Computed properties of Ta5Cd2C3 (R-3m)

Ta5Cd2C3 was built from Ta5Ga2C3 (R-3m; itself a constructed crystal) by replacing Ga by Al, then replacing Al by Cd.

Method
We optimised the atoms and lattice with plane-wave r2SCAN in VASP, keeping the symmetry. For comparison we relaxed it with the machine-learned potential PET-OMAD-S.

Computing times, on virtual CPUs of a shared AMD EPYC server
Method | k-points | One run
r2SCAN (VASP) | 12×12×12 | 4.7 min on 16 CPUs
PET-OMAD-S | n/a | under 1 s on 1 CPU
One run is the wall time to compute the 10-atom cell from scratch, at fixed geometry with those k-points, plus any analysis of its bands, orbitals and charges, which differs between methods.

The formation energy's elemental references include diamond-cubic C. The density of states is a broadened average over interpolated bands, and can be 20% or more from the value at the Fermi level itself.

Structure
data_Ta5Cd2C3
_symmetry_space_group_name_H-M 'R-3m'
_symmetry_Int_Tables_number 166
_cell_length_a 3.146
_cell_length_b 3.146
_cell_length_c 51.452
_cell_angle_alpha 90
_cell_angle_beta 90
_cell_angle_gamma 120
loop_
_atom_site_label
_atom_site_fract_x
_atom_site_fract_y
_atom_site_fract_z
C1 0 0 0.5
C2 0 0 0.3593
Cd1 0 0 0.0958
Ta1 0 0 0
Ta2 0 0 0.1899
Ta3 0 0 0.2853

Stability
At 0 K, PET-OMAD-S finds no imaginary vibration in a supercell of 40 atoms.

Properties
Property | Method and value
Formation energy (eV/atom) | r2SCAN gives −0.465, PET-OMAD-S gives −0.443
Volume per atom (Å³) | r2SCAN gives 14.70, PET-OMAD-S gives 14.35
Bulk modulus (GPa) | PET-OMAD-S gives 160
Density of states at E_F (states/eV per atom) | r2SCAN gives 0.39

It has no band gap in r2SCAN, and the states at the Fermi level are mainly Ta d.